Relaxed point defects in Ti3Si2 (P4/mbm)

Each is one defect in a periodic cell, named by the atoms that it adds and removes. Nearby atoms may have rearranged, and its site needn't be the most stable one. Unless it was free, the lattice is the bulk crystal's, which may come from another functional.

One interstitial N atom (NSi24Ti36), relaxed in r2SCAN with the lattice free:
61
Lattice="-6.6515 -6.6515 0 -6.6515 6.6515 0 0 0 -10.2916" pbc="T T T"
Ti -9.975 -3.305 -10.286
Ti -3.323 -3.305 -10.286
Si -7.501 -2.475 -10.263
Si -4.153 -0.831 -10.263
Ti -6.649 0.021 -10.253
Si -9.145 0.873 -10.263
Si -5.797 2.517 -10.263
N -6.649 -6.631 -8.572
Ti -7.714 -4.597 -8.572
Ti -5.502 -2.207 -8.572
Ti -8.876 -1.126 -8.572
Ti -2.031 -1.044 -8.572
Ti -11.267 1.086 -8.572
Ti -4.421 1.168 -8.572
Ti -7.796 2.248 -8.572
Ti -5.584 4.639 -8.572
Ti -9.975 -3.305 -6.858
Ti -3.323 -3.305 -6.859
Si -7.501 -2.475 -6.881
Si -4.153 -0.831 -6.881
Ti -6.649 0.021 -6.891
Si -9.145 0.873 -6.881
Si -5.797 2.517 -6.881
Si -5.78 -4.122 -6.787
Si -10.792 -0.848 -6.787
Si -2.506 0.889 -6.787
Si -7.517 4.164 -6.787
Ti -6.649 -6.631 -6.638
Ti -7.793 -4.427 -5.123
Ti -5.507 -2.139 -5.149
Ti -8.808 -1.121 -5.149
Ti -2.201 -1.124 -5.123
Ti -11.096 1.165 -5.123
Ti -4.489 1.163 -5.149
Ti -7.791 2.18 -5.149
Ti -5.504 4.468 -5.123
Ti -6.649 -6.631 -3.426
Si -5.802 -4.138 -3.426
Ti -9.975 -3.305 -3.426
Ti -3.323 -3.305 -3.426
Si -7.489 -2.448 -3.426
Si -10.808 -0.826 -3.426
Si -4.18 -0.82 -3.426
Ti -6.649 0.021 -3.426
Si -9.118 0.861 -3.426
Si -2.49 0.868 -3.426
Si -5.808 2.49 -3.426
Si -7.496 4.18 -3.426
Ti -7.793 -4.427 -1.73
Ti -5.507 -2.139 -1.703
Ti -8.808 -1.121 -1.703
Ti -2.201 -1.124 -1.73
Ti -11.096 1.165 -1.73
Ti -4.489 1.163 -1.703
Ti -7.791 2.18 -1.703
Ti -5.504 4.468 -1.73
Ti -6.649 -6.631 -0.215
Si -5.78 -4.122 -0.066
Si -10.792 -0.848 -0.066
Si -2.506 0.889 -0.066
Si -7.517 4.164 -0.066
